Relaxed structures: amorphous Mo50Zr50

A learned potential made each cell by melting and quenching, and DFT then relaxed it at 0 K.

A cell of the glass, with its volume free (Mo50Zr50), relaxed in r2SCAN:
100
Lattice="12.4967 0 0 0 12.4967 0 0 0 12.4967" pbc="T T T"
Mo 4.956 1.191 0.092
Mo 5.021 4.289 0.063
Zr 7.256 5.977 0.308
Mo 9.629 4.334 0.455
Mo 0.733 8.276 0.584
Zr 12.022 2.848 0.687
Mo 12.403 5.894 0.833
Mo 10.883 10.065 1
Mo 9.263 1.543 1.09
Mo 3.895 11.56 1.121
Zr 1.854 1.09 1.205
Mo 5.089 7.622 1.181
Zr 1.026 10.816 1.365
Zr 8.437 8.554 1.524
Mo 8.802 11.46 1.615
Zr 2.15 4.204 1.69
Mo 3.365 9.29 1.8
Zr 6.492 0.205 2.065
Mo 11.433 0.538 2.356
Zr 7.235 3.542 2.352
Mo 4.749 5.407 2.408
Mo 9.478 6.003 2.352
Zr 4.256 2.387 2.67
Zr 2.145 7.05 2.797
Zr 11.495 7.961 2.914
Mo 10.3 3.608 2.96
Zr 5.928 9.577 3.184
Mo 6.943 6.504 3.252
Mo 12.329 5.18 3.432
Mo 1.064 12.312 3.713
Zr 8.927 1.22 3.828
Zr 0.635 2.476 3.783
Zr 10.691 10.947 3.852
Zr 4.023 11.813 4.176
Zr 1.453 9.664 4.3
Mo 2.592 4.96 4.469
Zr 8.475 9.096 4.553
Mo 6.032 1.731 4.719
Mo 7.083 11.858 4.778
Mo 8.11 4.221 4.88
Zr 5.442 4.621 4.992
Zr 4.17 7.619 5.136
Zr 10.096 6.387 5.206
Mo 10.392 3.6 5.51
Zr 3.145 2.527 5.646
Mo 7.014 7.096 5.717
Zr 11.22 0.877 5.771
Mo 0.3 4.56 5.85
Zr 0.967 7.236 6.07
Mo 10.892 8.791 6.235
Mo 12.201 10.753 6.261
Zr 1.895 12.361 6.448
Mo 3.222 9.996 6.506
Zr 8.125 1.823 6.638
Zr 6.11 10.033 6.597
Mo 4.879 0.398 6.812
Zr 9.123 11.258 6.822
Mo 3.228 5.258 6.857
Mo 0.494 2.269 7.079
Mo 8.603 8.281 7.419
Zr 5.578 3.24 7.515
Zr 8.201 5.051 7.59
Mo 5.776 6.669 7.77
Zr 10.652 3.142 8.339
Zr 3.288 7.729 8.334
Zr 0.917 4.799 8.415
Zr 10.841 6.554 8.375
Zr 1.063 9.668 8.402
Mo 6.845 12.495 8.352
Mo 3.662 11.397 8.631
Zr 2.55 2 8.707
Zr 12.233 12.473 8.732
Zr 10.558 9.706 9.141
Mo 9.495 0.359 9.208
Mo 5.512 9.126 9.169
Mo 7.865 2.467 9.393
Mo 7.688 10.349 9.506
Zr 3.625 4.82 9.666
Zr 5.132 1.674 10.006
Zr 6.344 4.84 10.043
Zr 7.939 7.59 10.072
Mo 0.251 2.131 10.368
Mo 9.011 4.823 10.403
Zr 0.718 7.172 10.362
Mo 5.123 11.454 10.618
Mo 11.454 4.755 10.788
Mo 5.093 7.348 10.901
Zr 2.07 12.32 10.945
Mo 9.963 2.306 11.105
Mo 1.304 4.325 11.2
Mo 12.344 9.719 11.224
Zr 3.127 9.393 11.347
Zr 7.784 0.124 11.498
Mo 9.224 10.065 11.55
Mo 3.068 2.716 11.861
Zr 11.278 12.372 11.927
Zr 10.433 7.321 11.954
Mo 7.221 2.908 12.101
Zr 2.97 6.379 12.357
Zr 6.204 9.935 12.431

A cell of the glass, with its volume free (Mo50Zr50), relaxed in r2SCAN:
100
Lattice="12.4894 0 0 0 12.4894 0 0 0 12.4894" pbc="T T T"
Mo 9.099 7.925 0.127
Zr 0.499 10.927 0.306
Zr 9.488 11.193 0.325
Zr 6.129 6.26 0.441
Mo 10.898 6.199 0.512
Zr 6.441 3.24 0.718
Mo 7.099 9.189 0.715
Zr 3.298 6.129 1.047
Zr 11.607 3.68 1.086
Mo 7.394 0.221 1.186
Mo 0.586 7.09 1.34
Zr 5.379 10.883 1.919
Zr 2.537 8.953 1.988
Zr 11.079 8.908 2.072
Zr 2.951 12.066 2.095
Zr 10.838 0.484 2.241
Zr 1.101 1.687 2.409
Zr 3.825 3.221 2.431
Zr 8.749 3.452 2.544
Zr 8.319 6.756 2.577
Mo 5.943 1.328 2.722
Mo 11.005 5.853 3.123
Zr 8.239 9.984 3.125
Mo 6.024 4.902 3.233
Zr 1.262 4.987 3.177
Zr 5.431 7.98 3.199
Mo 0.657 10.946 3.195
Zr 8.508 0.653 4.069
Zr 11.295 2.864 4.186
Mo 10.901 10.88 4.182
Mo 3.31 6.905 4.396
Zr 0.563 8.044 4.371
Zr 3.781 0.945 4.681
Mo 6.636 2.849 4.715
Zr 2.994 10.097 4.676
Mo 8.741 5.136 4.758
Zr 10.048 8.02 4.944
Zr 6.131 11.358 5.04
Mo 1.521 2.964 5.095
Zr 0.744 0.251 5.209
Mo 11.388 5.369 5.531
Mo 6.114 5.988 5.481
Zr 4.045 4.033 5.56
Mo 7.424 8.314 5.556
Mo 8.859 10.651 5.813
Mo 9.229 3.002 6.028
Mo 10.556 0.436 6.056
Mo 4.967 8.727 6.154
Zr 1.47 5.665 6.258
Mo 11.922 10.092 6.379
Mo 2.076 8.567 6.875
Mo 4.295 11.365 6.887
Zr 7.966 0.73 7.194
Zr 5.304 1.736 7.214
Mo 7.134 3.888 7.193
Mo 11.794 7.532 7.194
Zr 11.926 2.881 7.252
Zr 9.059 6.039 7.293
Mo 3.758 6.584 7.357
Zr 2.432 1.544 7.54
Mo 1.977 11.098 7.585
Mo 9.482 8.714 7.824
Zr 6.286 7.185 8.027
Mo 12.363 0.014 8.079
Zr 6.946 10.398 8.11
Mo 10.028 11.156 8.13
Mo 5 4.415 8.345
Mo 11.92 5.272 8.519
Zr 2.24 4.374 8.884
Mo 1.475 7.223 8.964
Mo 10.108 1.387 9.07
Mo 9.149 3.748 9.078
Zr 3.902 9.343 9.228
Zr 0.025 9.599 9.261
Mo 4.573 12.34 9.405
Zr 0.499 2.122 9.997
Mo 3.645 2.067 9.995
Zr 6.787 2.099 10.002
Mo 6.813 4.913 10.034
Zr 10.411 6.856 10.057
Mo 2.011 11.947 10.062
Mo 8.392 12.286 10.097
Zr 4.052 6.506 10.389
Zr 7.133 7.803 10.545
Zr 9.418 9.737 10.455
Mo 11.452 11.949 10.599
Mo 11.036 3.917 10.694
Mo 4.668 4.052 11.329
Zr 0.818 5.873 11.259
Zr 6.282 10.983 11.271
Mo 2.084 8.477 11.586
Mo 11.933 8.644 11.804
Mo 3.416 10.717 11.899
Zr 9.16 1.832 12.044
Zr 8.742 4.901 11.98
Mo 1.766 0.806 12.214
Zr 4.659 0.962 12.319
Mo 11.754 1.265 12.258
Zr 2.115 3.44 12.375
Mo 4.706 8.574 12.421

A cell of the glass, with its volume free (Mo50Zr50), relaxed in r2SCAN:
100
Lattice="12.4989 0 0 0 12.4989 0 0 0 12.4989" pbc="T T T"
Zr 1.911 7.408 0.102
Zr 5.002 11.2 0.141
Mo 8.424 2.433 0.15
Zr 9.726 11.692 0.297
Mo 7.098 6.732 0.515
Zr 11.811 9.414 0.481
Mo 2.009 10.376 0.476
Mo 2.804 0.492 0.58
Mo 5.364 1.784 0.554
Mo 1.117 2.339 0.933
Mo 11.634 6.623 1.062
Zr 4.541 8.222 1.249
Mo 7.353 9.565 1.355
Mo 7.344 12.336 1.434
Mo 11.311 3.698 1.542
Zr 5.105 5.033 1.641
Mo 12.421 0.321 1.708
Zr 8.491 4.77 2.09
Zr 1.871 5.081 2.221
Zr 9.73 1.428 2.273
Zr 9.647 7.988 2.549
Mo 6.797 2.318 2.602
Zr 3.635 2.56 2.637
Mo 3.09 10.236 2.627
Mo 6.716 7.101 3.041
Mo 2.067 0.044 3.128
Zr 0.866 7.971 3.137
Zr 5.103 0.004 3.168
Zr 12.3 10.647 3.19
Zr 11.291 5.472 3.482
Zr 8.873 10.928 3.48
Zr 0.466 2.598 3.732
Zr 5.687 9.803 3.717
Zr 3.67 7.155 4.065
Mo 6.13 4.164 4.15
Zr 9.816 3.041 4.526
Mo 7.862 1.072 4.663
Mo 8.652 5.818 4.681
Mo 3.548 4.418 4.843
Mo 7.798 8.593 4.898
Zr 11.089 0.195 4.962
Mo 2.564 9.822 4.966
Mo 5.307 1.765 5.316
Mo 2.797 1.993 5.337
Zr 1.01 5.397 5.268
Zr 11.034 7.501 5.659
Mo 1.401 12.241 5.703
Zr 5.95 6.301 5.823
Mo 12.467 10.023 5.83
Mo 4.13 11.886 5.866
Zr 6.953 11.601 6.235
Mo 0.03 1.889 6.448
Zr 7.684 3.599 6.428
Mo 1.65 7.963 6.369
Zr 4.979 9.086 6.569
Zr 9.73 10.128 6.575
Zr 10.926 4.412 6.886
Mo 8.431 6.621 6.886
Mo 4.68 3.522 7.062
Zr 9.518 1.244 7.26
Zr 3.42 6.062 7.586
Zr 1.609 3.649 7.723
Mo 0.392 6.332 7.981
Zr 2.488 10.229 7.999
Zr 3.037 0.889 8.092
Mo 12.186 8.867 8.175
Zr 12.263 11.907 8.229
Zr 6.414 1.644 8.474
Zr 6.345 5.274 8.621
Zr 7.627 8.898 8.591
Mo 8.274 11.652 8.808
Mo 11.754 2.021 8.936
Zr 10.013 6.773 8.887
Mo 5.032 8.08 9.011
Zr 5.335 11.155 9.27
Zr 8.978 3.553 9.445
Mo 2.183 7.741 9.43
Mo 3.992 3.597 9.536
Mo 11.853 4.411 9.712
Zr 10.457 10.083 9.919
Mo 9.631 0.609 10.151
Mo 1.912 5.289 10.276
Mo 7.512 6.47 10.531
Mo 0.916 9.741 10.473
Mo 2.64 11.82 10.523
Zr 1.571 2.224 10.579
Mo 4.473 1.211 10.713
Zr 12.023 7.204 10.789
Mo 3.579 9.316 10.977
Zr 4.549 6.287 11.124
Mo 7.104 0.714 11.164
Mo 7.7 10.749 11.222
Mo 6.147 8.753 11.347
Zr 6.503 3.814 11.456
Zr 12.456 12.176 11.451
Zr 11.055 2.257 11.765
Zr 9.764 5.143 11.868
Zr 9.129 8.309 11.891
Mo 3.441 3.623 12.203
Mo 0.385 4.678 12.177

A cell of the glass, with its volume free (Mo50Zr50), relaxed in r2SCAN:
100
Lattice="12.4951 0 0 0 12.4951 0 0 0 12.4951" pbc="T T T"
Zr 6.302 10.248 0.078
Mo 8.193 2.432 0.181
Mo 3.052 6.321 0.403
Zr 3.121 11.306 0.376
Mo 0.205 11.329 0.905
Zr 0.849 1.603 1.137
Zr 9.622 10.247 1.074
Mo 10.324 3.483 1.181
Zr 1.037 8.631 1.204
Zr 8.019 5.289 1.43
Zr 10.38 0.575 1.575
Zr 3.042 3.8 1.635
Zr 0.286 5.23 1.604
Zr 4.027 8.7 1.838
Zr 10.476 7.5 1.885
Zr 4.188 1.012 2.064
Mo 6.066 3.158 2.121
Zr 7.246 0.166 2.179
Mo 5.176 5.832 2.181
Zr 7.022 8.211 2.547
Mo 1.914 11.439 2.719
Mo 8.666 2.92 2.992
Mo 2.524 6.402 2.952
Zr 11.768 9.973 3.552
Mo 1.863 1.776 3.705
Mo 8.445 10.53 3.717
Mo 12.17 0.021 3.779
Zr 11.46 2.59 3.877
Zr 10.303 5.314 3.979
Mo 12.462 7.128 3.97
Zr 4.879 10.416 3.986
Mo 2.073 8.829 4.082
Mo 1.129 4.239 4.175
Zr 4.18 4.144 4.432
Zr 7.086 5.44 4.372
Mo 4.52 7.26 4.363
Zr 9.331 0.492 4.532
Mo 6.753 2.396 4.572
Zr 9.209 8.247 4.74
Zr 3.871 0.831 4.919
Mo 6.531 12.385 5.016
Zr 1.784 11.271 5.571
Mo 9.108 3.328 5.732
Zr 1.878 6.332 5.869
Mo 0.692 1.559 6.009
Zr 6.403 8.2 6.103
Mo 3.54 8.743 6.315
Zr 10.945 10.791 6.271
Mo 7.938 10.865 6.281
Mo 11.09 7.536 6.369
Mo 2.308 3.424 6.466
Mo 0.704 9.027 6.489
Zr 11.736 4.388 6.617
Mo 8.904 6.053 6.697
Mo 6.968 4.317 6.846
Zr 4.998 2.333 6.914
Zr 4.87 11.234 7.069
Zr 10.676 1.217 7.266
Zr 4.527 5.655 7.25
Zr 7.649 1.139 7.366
Mo 2.586 0.722 7.71
Zr 8.675 8.841 7.949
Mo 0.045 6.7 8.178
Mo 0.366 11.936 8.365
Mo 2.386 10.426 8.548
Zr 9.369 3.704 8.624
Mo 1.793 4.97 8.65
Mo 2.318 7.755 8.666
Mo 4.706 8.511 8.664
Zr 0.456 2.427 8.787
Mo 9.649 11.595 8.859
Zr 11.835 9.307 9.038
Mo 3.367 3.072 9.217
Zr 6.986 6.177 9.183
Mo 4.487 0.656 9.356
Zr 10.079 6.722 9.533
Zr 6.928 11.304 9.477
Zr 6.364 3.147 9.551
Mo 8.712 1.322 10.033
Mo 11.689 4.62 9.952
Zr 4.003 5.908 10.271
Mo 6.482 8.539 10.346
Mo 4.27 10.77 10.375
Mo 9.126 9.853 10.633
Zr 1.874 0.433 10.694
Mo 1.367 9.973 10.949
Zr 0.795 6.972 11.048
Zr 11.434 11.713 11.076
Mo 8.72 4.462 11.192
Zr 11.038 2.269 11.292
Zr 1.478 3.88 11.418
Mo 3.46 8.596 11.425
Zr 5.885 0.83 11.841
Mo 3.669 2.296 11.812
Mo 11.173 8.762 11.778
Mo 8.562 12.225 11.85
Zr 8.372 7.526 12.034
Zr 5.69 4.275 12.189
Mo 10.786 5.571 12.167
Mo 5.684 7.17 12.475

A cell of the glass, with its volume free (Mo50Zr50), relaxed in r2SCAN:
100
Lattice="12.476 0 0 0 12.476 0 0 0 12.476" pbc="T T T"
Mo 2.654 1.436 0.052
Zr 5.494 5.006 0.168
Zr 7.895 0.275 0.664
Zr 10.53 4.499 0.819
Mo 9.487 9.953 0.799
Zr 1.45 8.616 0.889
Mo 2.998 3.716 0.985
Mo 4.637 12.265 1.092
Mo 5.5 2.2 1.157
Zr 0.812 5.474 1.217
Mo 1.328 11.771 1.539
Mo 10.999 12.333 1.505
Zr 3.992 9.768 1.686
Zr 0.34 2.421 1.946
Zr 9.116 7.284 1.902
Zr 6.884 9.917 1.89
Zr 3.557 6.634 2.083
Mo 11.723 7.316 2.062
Mo 6.311 6.917 2.269
Zr 7.78 4.58 2.36
Zr 9.553 2.077 2.764
Mo 4.761 4.342 2.984
Zr 11.635 9.816 2.966
Zr 3.231 1.269 3.129
Mo 9.289 11.413 3.16
Zr 6.58 0.095 3.267
Mo 1.999 4.392 3.523
Zr 11.289 4.918 3.745
Mo 6.419 2.596 3.828
Zr 2.12 10.45 3.794
Mo 8.626 8.907 3.942
Zr 12.19 0.193 4.027
Zr 1.17 7.339 4.06
Mo 4.527 11.28 4.339
Zr 5.63 8.438 4.392
Mo 8.345 6.459 4.809
Mo 6.205 5.178 4.988
Mo 1.049 2.619 5.101
Mo 8.739 3.826 5.131
Zr 10.884 7.652 5.28
Zr 3.869 3.129 5.43
Zr 3.507 6.116 5.447
Zr 8.833 0.841 5.489
Mo 11.076 2.797 5.455
Zr 7.519 10.733 5.612
Mo 10.348 10.689 5.604
Mo 5.406 0.681 5.747
Mo 0.343 10.15 5.695
Mo 0.763 4.983 6.085
Zr 2.532 0.197 6.294
Zr 3.121 9.288 6.423
Mo 6.643 2.802 6.652
Mo 10.858 5.091 6.909
Mo 5.327 10.449 6.907
Zr 11.974 0.423 7.141
Zr 5.7 7.391 7.146
Zr 0.768 7.572 7.249
Zr 8.715 8.447 7.245
Zr 8.052 5.273 7.506
Mo 2.268 3.397 7.692
Mo 4.992 4.606 7.661
Mo 11.403 9.694 7.801
Zr 9.349 2.355 7.866
Mo 4.447 1.908 8.164
Mo 12.304 3.163 8.246
Mo 1.548 10.711 8.291
Zr 6.78 0.204 8.354
Zr 9.462 11.628 8.434
Zr 2.96 6.212 8.515
Mo 10.77 6.996 8.66
Mo 4.052 11.588 8.725
Mo 3.694 8.955 9.224
Zr 6.608 9.439 9.278
Mo 0.226 5.572 9.405
Zr 1.905 1.065 9.476
Zr 6.82 3.43 9.682
Mo 8.383 6.861 9.697
Mo 11.264 1.393 9.793
Mo 12.207 11.296 9.83
Zr 5.622 6.337 9.982
Zr 10.023 4.223 10.13
Zr 0.804 8.532 10.157
Zr 9.917 9.245 10.313
Mo 8.436 1.35 10.438
Zr 3.706 3.64 10.429
Zr 5.256 0.989 10.984
Mo 7.726 11.138 11.076
Zr 0.519 3.42 11.294
Zr 2.501 11.05 11.388
Mo 10.214 11.95 11.417
Zr 2.577 6.186 11.474
Mo 5.272 10.642 11.457
Mo 4.232 8.352 11.628
Zr 11.121 6.93 11.735
Mo 8.129 5.537 11.941
Mo 0.273 0.505 11.973
Zr 7.251 8.165 12.014
Mo 10.421 1.983 12.361
Mo 7.909 3.041 12.408
Mo 12.011 10.148 12.42

A cell of the glass, with its volume free (Mo50Zr50), relaxed in r2SCAN:
100
Lattice="12.4705 0 0 0 12.4705 0 0 0 12.4705" pbc="T T T"
Mo 6.851 3.007 0.219
Zr 8.045 9.003 0.168
Mo 4.218 1.957 0.375
Zr 9.62 4.047 0.472
Zr 10.223 6.94 0.577
Zr 3.211 8.96 0.748
Mo 1.571 0.815 0.844
Mo 9.28 1.353 0.76
Mo 5.872 10.44 0.842
Mo 3.749 11.867 0.784
Mo 12.147 2.44 0.897
Zr 7.077 5.948 1.206
Mo 8.892 11.512 1.179
Zr 2.141 4.153 1.437
Mo 4.133 6.369 1.543
Zr 11.147 9.678 1.632
Zr 0.84 7.234 1.824
Zr 6.295 0.82 2.149
Mo 5.094 3.81 2.073
Mo 5.776 8.398 2.236
Mo 1.426 10.826 2.225
Mo 11.714 4.931 2.428
Mo 7.761 3.268 2.674
Zr 11.712 0.165 2.78
Mo 8.435 8.116 2.903
Zr 3.306 1.493 3.06
Mo 10.421 2.815 3.11
Mo 9.096 5.495 3.234
Zr 4.085 10.894 3.39
Mo 8.934 0.66 3.52
Zr 7.38 10.642 3.467
Mo 10.909 7.512 3.603
Zr 3.248 7.813 3.633
Zr 0.707 2.824 3.979
Mo 0.263 9.413 4.025
Zr 3.279 4.589 4.145
Zr 6.176 5.96 4.13
Mo 5.729 3.054 4.582
Zr 10.185 10.491 4.687
Zr 0.841 6.326 4.84
Zr 1.329 12.015 4.987
Zr 6.114 0.363 5.141
Mo 8.491 2.78 5.119
Zr 5.565 8.788 5.242
Zr 10.652 4.962 5.354
Zr 8.715 7.803 5.536
Zr 11.402 1.552 5.882
Zr 3.514 1.827 6
Zr 2.158 9.262 5.962
Mo 3.762 6.653 6.2
Mo 3.893 11.373 6.204
Mo 7.761 4.924 6.28
Mo 11.632 8.247 6.268
Zr 8.883 0.169 6.473
Mo 5.071 4.542 6.693
Mo 11.872 10.958 6.845
Zr 1.83 4.249 6.881
Zr 6.798 10.412 7.164
Zr 6.532 2.313 7.478
Mo 11.987 5.621 7.531
Mo 9.678 6.59 7.739
Mo 1.774 7.336 7.682
Zr 9.525 3.269 7.779
Zr 6.729 7.267 7.777
Zr 1.406 0.955 7.984
Zr 9.608 9.928 8.089
Zr 4.342 8.838 8.208
Zr 4.685 12.437 8.454
Mo 10.657 0.762 8.653
Zr 1.959 10.655 8.681
Zr 3.764 3.181 8.849
Mo 12.333 3.154 8.798
Mo 4.087 6.01 8.832
Mo 7.664 12.388 9.048
Zr 12.044 8.334 9.136
Zr 6.772 4.756 9.228
Mo 11.793 11.266 9.559
Zr 1.264 5.543 9.698
Mo 8.806 7.866 9.955
Mo 7.216 9.833 9.957
Zr 10.473 5.351 10.148
Mo 2.499 8.212 10.286
Mo 5.516 2.021 10.38
Zr 8.385 2.418 10.435
Mo 0.539 0.719 10.623
Mo 3.163 0.33 10.839
Zr 4.452 10.4 10.756
Mo 9.436 12.069 10.793
Mo 11.062 2.321 10.89
Zr 5.558 7.58 11.129
Zr 1.915 2.934 11.206
Mo 10.48 9.523 11.325
Mo 7.977 5.895 11.363
Zr 6.652 0.051 11.705
Zr 4.72 4.632 11.671
Mo 0.199 7.697 11.714
Zr 1.112 10.463 11.727
Mo 2.6 6.244 11.912
Mo 12.4 5.01 12.288
Mo 11.38 12.185 12.449
